Relaxed structures from a DFT study of the recoil ejection of O from the surface of initially bare TiN(100), then modified (N replaced by O: 8.4 per nm²)

They can include metastable forms, forms that only their symmetry keeps from distorting, and reference structures, such as a clean host or a free molecule. Many lattices were held, and may come from another functional. Learned potentials proposed many of the starting structures, and made any amorphous part.

A slab (26 N, 6 O and 32 Ti atoms), relaxed in r2SCAN with the first 32 atoms held:
64
Lattice="8.4487 0 0 0 8.4487 0 0 0 20.6" pbc="T T F"
N 0 0 2
Ti 2.112 0 2
N 4.224 0 2
Ti 6.337 0 2
Ti 0 2.112 2
N 2.112 2.112 2
Ti 4.224 2.112 2
N 6.337 2.112 2
N 0 4.224 2
Ti 2.112 4.224 2
N 4.224 4.224 2
Ti 6.337 4.224 2
Ti 0 6.337 2
N 2.112 6.337 2
Ti 4.224 6.337 2
N 6.337 6.337 2
Ti 0 0 4.112
N 2.112 0 4.112
Ti 4.224 0 4.112
N 6.337 0 4.112
N 0 2.112 4.112
Ti 2.112 2.112 4.112
N 4.224 2.112 4.112
Ti 6.337 2.112 4.112
Ti 0 4.224 4.112
N 2.112 4.224 4.112
Ti 4.224 4.224 4.112
N 6.337 4.224 4.112
N 0 6.337 4.112
Ti 2.112 6.337 4.112
N 4.224 6.337 4.112
Ti 6.337 6.337 4.112
Ti 6.336 0 6.148
Ti 2.112 4.224 6.148
Ti 0 2.112 6.217
Ti 4.224 2.112 6.217
Ti 0 6.336 6.217
Ti 4.224 6.336 6.217
N 4.241 0 6.263
N 8.432 0 6.263
N 2.112 2.128 6.262
N 6.337 2.096 6.262
N 0.017 4.224 6.263
N 4.208 4.224 6.263
N 2.112 6.321 6.262
N 6.337 6.352 6.262
Ti 2.112 0 6.366
Ti 6.337 4.224 6.366
Ti 0.127 0 8.266
Ti 4.097 0 8.266
Ti 2.112 1.983 8.266
Ti 6.337 2.24 8.265
Ti 4.352 4.224 8.266
Ti 8.321 4.224 8.266
Ti 6.337 6.207 8.266
Ti 2.112 6.465 8.265
O 6.337 0 8.381
O 0 2.112 8.45
O 4.224 2.112 8.45
O 2.112 4.224 8.381
O 0 6.336 8.45
O 4.224 6.336 8.45
N 2.112 0 8.631
N 6.337 4.224 8.631
